Relaxed point defects in RhNi2Si6 (I4/mmm)

Each is one defect in a periodic cell, named by the atoms that it adds and removes. Nearby atoms may have rearranged, and its site needn't be the most stable one. Unless it was free, the lattice is the bulk crystal's, which may come from another functional.

One interstitial H atom (HNi8Rh4Si24), relaxed in r2SCAN with the lattice free:
37
Lattice="7.7354 7.7355 0 -15.4073 -7.7991 0.0018 28.9106 17.5021 8.3587" pbc="T T T"
Si 5.723 3.893 1.449
Si 11.554 9.724 1.449
Si -1.891 -0.016 1.468
Si -0.008 1.867 1.468
Si 1.849 3.774 1.529
Si 7.726 5.77 1.47
Si 3.938 5.862 1.529
Si 9.677 7.721 1.47
Ni 13.463 9.719 2.828
Ni 5.832 5.798 2.861
Ni 9.649 9.615 2.861
Ni 17.4 13.518 2.857
Si -0.014 1.891 4.136
Si 7.74 5.789 4.14
Si 5.82 7.726 4.136
Si 9.658 7.707 4.14
Si 1.946 3.807 4.164
Si 3.904 5.765 4.164
Si 11.57 9.676 4.157
Si 13.507 11.612 4.157
Ni 7.737 7.71 5.434
Ni 11.593 7.753 5.438
Ni 15.429 11.59 5.438
Ni 3.852 3.86 5.474
Si 9.694 7.836 6.762
Si 11.617 9.67 6.836
Si 13.512 11.565 6.836
Si 17.335 11.688 6.846
Si 15.346 13.489 6.762
Si 19.23 13.582 6.846
Si 21.223 15.478 6.828
Si 23.175 17.43 6.828
Rh 21.277 17.376 8.337
Rh 25.117 17.524 8.329
Rh 28.865 21.271 8.329
Rh 32.618 21.507 8.316
H 31.503 22.621 8.343
